Relaxed structures: Fm-3m CaTe(100) on Pa-3 RuTe2(100)

2 cells of CaTe(100) on 1 of RuTe2(100), with [010] along [010]; the film is strained by +0.9% and +0.9% in the plane and −0.1% along its normal. The learned potential PET-MAD placed the film on the substrate, for up to three pairs of terminations. DFT then relaxed up to 6 Å on each side of the interface, with the rest of the substrate held and the rest of the film rigid, and the same atoms of each slab alone.

The interface (12 Ca, 14 Ru and 40 Te atoms), relaxed in r2SCAN+rVV10:
66
Lattice="6.4169 0 0 0 6.4169 0 0 0 53.76" pbc="T T F"
Te 5.562 2.361 7.157
Te 4.054 5.566 7.155
Ru 6.342 0.066 8.125
Ru 3.275 3.271 8.125
Te 2.391 0.839 8.707
Te 0.813 4.051 8.702
Te 5.585 0.839 10.394
Te 4.038 4.048 10.393
Ru 6.411 3.206 11.181
Ru 3.214 6.415 11.181
Te 2.395 2.395 11.994
Te 0.814 5.603 11.994
Te 5.603 2.395 13.575
Te 4.022 5.603 13.575
Ru 0 0 14.389
Ru 3.208 3.208 14.389
Te 2.395 0.814 15.203
Te 0.814 4.022 15.203
Te 5.603 0.814 16.784
Te 4.022 4.022 16.784
Ru 3.208 0 17.597
Ru 0 3.208 17.597
Te 2.395 2.395 18.411
Te 0.814 5.603 18.411
Te 5.603 2.395 19.992
Te 4.022 5.603 19.992
Ru 0 0 20.806
Ru 3.208 3.208 20.806
Te 2.395 0.814 21.62
Te 0.814 4.022 21.62
Te 5.6 0.816 23.194
Te 4.027 4.024 23.194
Ru 0 3.205 24.018
Ru 3.21 6.412 24.018
Te 2.398 2.39 24.813
Te 0.811 5.599 24.813
Te 5.582 2.342 26.435
Te 4.045 5.55 26.434
Ru 3.169 3.143 27.132
Ru 0.04 6.351 27.131
Te 2.381 0.816 27.928
Te 0.828 4.024 27.928
Te 6.334 0.486 30.578
Te 3.294 3.694 30.577
Ca 3.209 0.468 30.857
Ca 0.003 3.677 30.857
Ca 6.397 0.459 33.839
Ca 3.228 3.667 33.839
Te 3.187 0.46 33.93
Te 0.021 3.668 33.93
Ca 3.208 0.46 37.054
Te 6.416 0.46 37.054
Te 3.208 3.668 37.054
Ca 6.416 3.668 37.054
Te 3.208 0.46 40.231
Ca 6.416 0.46 40.231
Ca 3.208 3.668 40.231
Te 6.416 3.668 40.231
Te 0.004 0.463 43.377
Ca 3.217 0.464 43.428
Ca 0.008 3.672 43.428
Te 3.213 3.672 43.377
Ca 0.005 0.462 46.461
Ca 3.214 3.671 46.461
Te 3.213 0.464 46.622
Te 0.004 3.672 46.622

The strained slab of Fm-3m CaTe(100) alone (12 Ca and 12 Te atoms), relaxed in r2SCAN+rVV10:
24
Lattice="6.4169 0 0 0 6.4169 0 0 0 30.24" pbc="T T F"
Te 0.001 0.458 7.142
Te 3.208 3.669 7.144
Ca 3.21 0.456 7.307
Ca 0.001 3.664 7.305
Ca 0 0.453 10.332
Ca 3.208 3.663 10.332
Te 3.207 0.457 10.386
Te 6.416 3.664 10.386
Ca 3.205 0.454 13.531
Te 6.413 0.454 13.531
Te 3.205 3.662 13.531
Ca 6.413 3.662 13.531
Te 3.205 0.454 16.708
Ca 6.413 0.454 16.708
Ca 3.205 3.662 16.708
Te 6.413 3.662 16.708
Te 0.001 0.458 19.854
Ca 3.214 0.458 19.904
Ca 0.005 3.667 19.904
Te 3.21 3.666 19.854
Ca 0.002 0.457 22.937
Ca 3.211 3.665 22.937
Te 3.21 0.458 23.099
Te 0.001 3.667 23.099
